Relaxed structures from a DFT study of gaseous CoI(CO); name: carbonyliodocobalt

They can include metastable forms and fragments. An ion may have rearranged or come apart. Learned potentials proposed many of the starting structures.

The neutral form of CoI(CO) (1 C, 1 Co, 1 I and 1 O atoms, triplet), relaxed in ωB97X-D3(BJ):
4
pbc="F F F"
Co 0.551 -0.054 0.201
I 2.843 -0.251 1.037
C -1.167 0.103 -0.426
O -2.226 0.201 -0.812

The cation of CoI(CO) (1 C, 1 Co, 1 I and 1 O atoms, charge +1, quartet), relaxed in ωB97X-D3(BJ):
4
pbc="F F F"
Co 0.66 -0.063 0.207
I 2.955 -0.224 0.846
C -1.276 0.098 -0.367
O -2.339 0.189 -0.686

The anion of CoI(CO) (1 C, 1 Co, 1 I and 1 O atoms, charge -1, doublet), relaxed in ωB97X-D3(BJ):
4
pbc="F F F"
Co 0.503 -0.037 0.108
I 2.927 -0.215 0.626
C -1.144 0.084 -0.244
O -2.285 0.168 -0.489
